Relaxed structures: GaN/Al0.3125Ga0.6875N on Al0.5Ga0.5N(10−10)

Each layer is strained to the substrate's lattice, and an alloy is one quasirandom cell.

Bulk Al0.3125Ga0.6875N, strained in its (10-10) plane (5 Al, 11 Ga and 16 N atoms), relaxed in r2SCAN+rVV10:
32
Lattice="10.152 0 0 0 6.284 0 0 -3.142 5.4878" pbc="T T T"
N 0.681 1.534 0.894
N 5.732 1.536 0.928
Ga 3.788 1.562 0.912
Ga 8.884 1.561 0.918
Al 3.784 4.721 0.912
Ga 8.886 4.722 0.915
N 0.676 4.751 0.891
N 5.675 4.751 0.929
Al 1.267 -0.003 1.83
N 3.147 -0.036 1.813
Al 6.319 -0.005 1.828
N 8.206 -0.003 1.836
Ga 1.268 3.144 1.827
Ga 6.322 3.149 1.826
N 8.269 3.144 1.833
N 3.208 3.175 1.812
N 0.703 0.003 3.649
N 5.722 0.001 3.613
Ga 8.896 0.002 3.647
Ga 3.777 0.001 3.654
N 0.691 3.139 3.693
Ga 3.776 3.141 3.665
N 5.711 3.143 3.657
Ga 8.896 3.14 3.659
Al 1.253 -1.569 4.575
N 3.131 -1.568 4.58
Ga 6.335 -1.567 4.574
N 8.273 -1.568 4.576
Al 1.265 1.568 4.578
N 3.152 1.567 4.621
Ga 6.324 1.568 4.581
N 8.263 1.568 4.578

A superlattice of the two layers (10 Al, 54 Ga and 64 N atoms), relaxed in r2SCAN:
128
Lattice="10.152 0 0 0 6.284 0 0 0 22.1177" pbc="T T T"
N 0.665 1.574 0.87
Ga 3.788 1.572 0.928
N 5.721 1.574 0.923
Ga 8.883 1.573 0.935
N 0.666 4.709 0.868
Ga 3.787 4.711 0.923
N 5.721 4.709 0.921
Ga 8.883 4.711 0.933
Ga 1.257 0 1.839
Ga 1.257 3.142 1.845
N 8.269 -0.001 1.872
N 3.188 3.142 1.877
Ga 6.334 3.142 1.868
N 8.268 3.142 1.876
N 3.188 6.283 1.873
Ga 6.334 6.283 1.86
N 0.653 0 3.686
Ga 3.796 0 3.711
N 5.729 0 3.702
Ga 8.874 0 3.711
N 0.652 3.142 3.69
Ga 3.797 3.142 3.713
N 5.728 3.142 3.706
Ga 8.874 3.142 3.714
Ga 1.26 1.571 4.64
Ga 6.334 1.571 4.65
Ga 1.26 4.713 4.639
Ga 6.335 4.713 4.649
N 3.19 1.571 4.66
N 8.266 1.571 4.657
N 3.189 4.713 4.657
N 8.266 4.713 4.656
N 0.653 1.572 6.485
Ga 3.795 1.572 6.502
N 5.726 1.572 6.489
Ga 8.874 1.572 6.495
N 0.652 4.712 6.483
Ga 3.796 4.713 6.496
N 5.727 4.712 6.488
Ga 8.874 4.713 6.493
Ga 6.334 0 7.43
N 8.265 0 7.435
Ga 1.258 3.143 7.437
N 3.189 3.145 7.446
Ga 6.334 3.143 7.436
N 8.266 3.142 7.439
Ga 1.258 6.283 7.431
N 3.188 6.281 7.443
N 5.725 0 9.265
N 0.654 3.146 9.285
Ga 3.794 3.148 9.287
N 5.727 3.143 9.278
Ga 8.873 3.145 9.277
N 0.652 6.28 9.273
Ga 3.793 6.278 9.281
Ga 8.872 6.281 9.272
Ga 1.256 1.566 10.226
N 3.186 1.57 10.213
Ga 6.334 1.566 10.214
N 8.267 1.57 10.212
Ga 1.268 4.718 10.233
Ga 6.323 4.719 10.225
N 8.257 4.714 10.216
N 3.207 4.714 10.266
Ga 3.794 1.562 12.048
Ga 8.871 1.56 12.049
Ga 8.872 4.723 12.048
N 0.663 1.531 12.084
N 5.735 1.532 12.062
Al 3.792 4.723 12.054
N 0.656 4.754 12.082
N 5.679 4.754 12.066
N 3.206 3.176 12.945
N 3.144 6.249 12.95
Ga 1.265 3.145 12.985
Ga 6.32 3.148 12.962
N 8.263 3.144 12.97
Al 1.265 6.282 12.993
Al 6.317 6.279 12.97
N 8.199 6.282 12.976
N 0.7 0.003 14.806
Ga 3.774 0.001 14.794
N 5.718 0.001 14.754
Ga 8.892 0.002 14.787
N 0.687 3.139 14.848
Ga 3.772 3.141 14.802
N 5.708 3.143 14.795
Ga 8.891 3.14 14.798
Al 1.262 1.569 15.726
Ga 6.321 1.568 15.721
N 8.26 1.568 15.72
Al 1.25 4.716 15.724
N 3.128 4.716 15.72
Ga 6.332 4.717 15.714
N 8.27 4.716 15.719
N 3.149 1.568 15.759
N 0.672 1.608 17.523
Al 3.782 1.579 17.537
Ga 8.882 1.579 17.547
N 0.678 4.677 17.528
Ga 3.786 4.705 17.541
N 5.672 1.608 17.557
N 5.73 4.678 17.557
Ga 8.88 4.704 17.551
N 3.206 0.036 18.439
N 3.143 3.103 18.437
Ga 1.265 0.003 18.459
Ga 6.319 0.007 18.459
N 8.266 0.002 18.47
Al 1.263 3.138 18.455
Al 6.316 3.136 18.454
N 8.201 3.139 18.468
N 5.719 3.141 20.237
N 0.687 0 20.325
Ga 3.775 0.003 20.293
N 5.71 0 20.294
Ga 8.892 0 20.299
N 0.697 3.141 20.268
Ga 3.776 3.137 20.276
Ga 8.892 3.141 20.281
Al 1.252 1.579 21.197
N 3.13 1.575 21.221
Ga 6.333 1.58 21.206
N 8.267 1.575 21.22
Al 1.253 4.705 21.194
N 3.132 4.708 21.21
Ga 6.332 4.704 21.203
N 8.268 4.708 21.218
